Relaxed crystal structures

Fe2TeF4 (I4/mmm), relaxed in r2SCAN+U:
{"group": "I4/mmm", "cell": {"a": 5.245, "c": 12.184}, "sites": [["Fe", "4e", 0, 0, 0.2057], ["F", "8f", 0.25, 0.25, 0.25], ["Te", "2a", 0, 0, 0]]}

YFe2AsF4 (C2/m), relaxed in r2SCAN+U:
{"group": "C2/m", "cell": {"a": 6.822, "b": 3.997, "c": 10.462, "beta": 100.01}, "sites": [["Y", "2a", 0, 0, 0], ["Fe", "4i", 0.14, 0, 0.3963], ["As", "2d", 0, 0.5, 0.5], ["F", "4i", 0.054, 0, 0.2108], ["F", "4i", 0.3444, 0, 0.0425]]}

SrFe2TeF4 (C2), relaxed in r2SCAN+U:
{"group": "C2", "cell": {"a": 6.714, "b": 4.374, "c": 9.675, "beta": 97.57}, "sites": [["Sr", "2a", 0, 0, 0], ["Fe", "4c", 0.2406, 0.0805, 0.6847], ["Te", "2b", 0, 0.4228, 0.5], ["F", "4c", 0.0214, 0.9184, 0.2469], ["F", "4c", 0.1758, 0.4981, 0.0953]]}

LaFe2AsF4 (C2), relaxed in r2SCAN+U:
{"group": "C2", "cell": {"a": 7.26, "b": 4.117, "c": 10.572, "beta": 104.16}, "sites": [["La", "2a", 0, 0, 0], ["Fe", "4c", 0.1403, 0.9571, 0.4143], ["As", "2b", 0, 0.4665, 0.5], ["F", "4c", 0.0843, 0.9961, 0.2275], ["F", "4c", 0.1493, 0.4997, 0.9507]]}

LaFe2AsF4 (C2/m), relaxed in r2SCAN+U:
{"group": "C2/m", "cell": {"a": 7.273, "b": 4.112, "c": 10.633, "beta": 104.68}, "sites": [["La", "2a", 0, 0, 0], ["Fe", "4i", 0.1366, 0, 0.413], ["As", "2d", 0, 0.5, 0.5], ["F", "4i", 0.0876, 0, 0.2267], ["F", "4i", 0.3513, 0, 0.049]]}

YFe2AsF4 (C2), relaxed in r2SCAN+U:
{"group": "C2", "cell": {"a": 6.98, "b": 3.946, "c": 10.476, "beta": 103.83}, "sites": [["Y", "2a", 0, 0, 0], ["Fe", "4c", 0.135, 0.0581, 0.4016], ["As", "2b", 0, 0.5487, 0.5], ["F", "4c", 0.0806, 0.0028, 0.2134], ["F", "4c", 0.1512, 0.5005, 0.9585]]}

CsFeF4 (P4/mmm), relaxed in r2SCANh:
{"group": "P4/mmm", "cell": {"a": 3.921, "c": 6.539}, "sites": [["Cs", "1d", 0.5, 0.5, 0.5], ["Fe", "1a", 0, 0, 0], ["F", "2f", 0, 0.5, 0], ["F", "2g", 0, 0, 0.2865]]}
